Relaxed crystal structures

ThGe (Fm-3m), relaxed in r2SCAN+rVV10:
{"group": "Fm-3m", "cell": {"a": 6.071}, "sites": [["Th", "4a", 0, 0, 0], ["Ge", "4b", 0.5, 0.5, 0.5]]}

PaSb (R-3m), relaxed in r2SCAN+rVV10:
{"group": "R-3m", "cell": {"a": 4.205, "c": 11.624}, "sites": [["Pa", "3a", 0, 0, 0], ["Sb", "3b", 0, 0, 0.5]]}

PaSn (Immm), relaxed in r2SCAN+rVV10:
{"group": "Immm", "cell": {"a": 4.262, "b": 4.541, "c": 6.241}, "sites": [["Pa", "2a", 0, 0, 0], ["Sn", "2c", 0.5, 0.5, 0]]}

PaSn (Fm-3m), no spin, relaxed in r2SCAN+rVV10:
{"group": "Fm-3m", "cell": {"a": 6.169}, "sites": [["Pa", "4a", 0, 0, 0], ["Sn", "4b", 0.5, 0.5, 0.5]]}

ThSi (Fm-3m), relaxed in r2SCAN+rVV10:
{"group": "Fm-3m", "cell": {"a": 6.034}, "sites": [["Th", "4a", 0, 0, 0], ["Si", "4b", 0.5, 0.5, 0.5]]}

ThTe (Fm-3m), relaxed in r2SCAN+rVV10:
{"group": "Fm-3m", "cell": {"a": 6.294}, "sites": [["Th", "4a", 0, 0, 0], ["Te", "4b", 0.5, 0.5, 0.5]]}

ThSb (Fm-3m), relaxed in r2SCAN+rVV10:
{"group": "Fm-3m", "cell": {"a": 6.351}, "sites": [["Th", "4a", 0, 0, 0], ["Sb", "4b", 0.5, 0.5, 0.5]]}
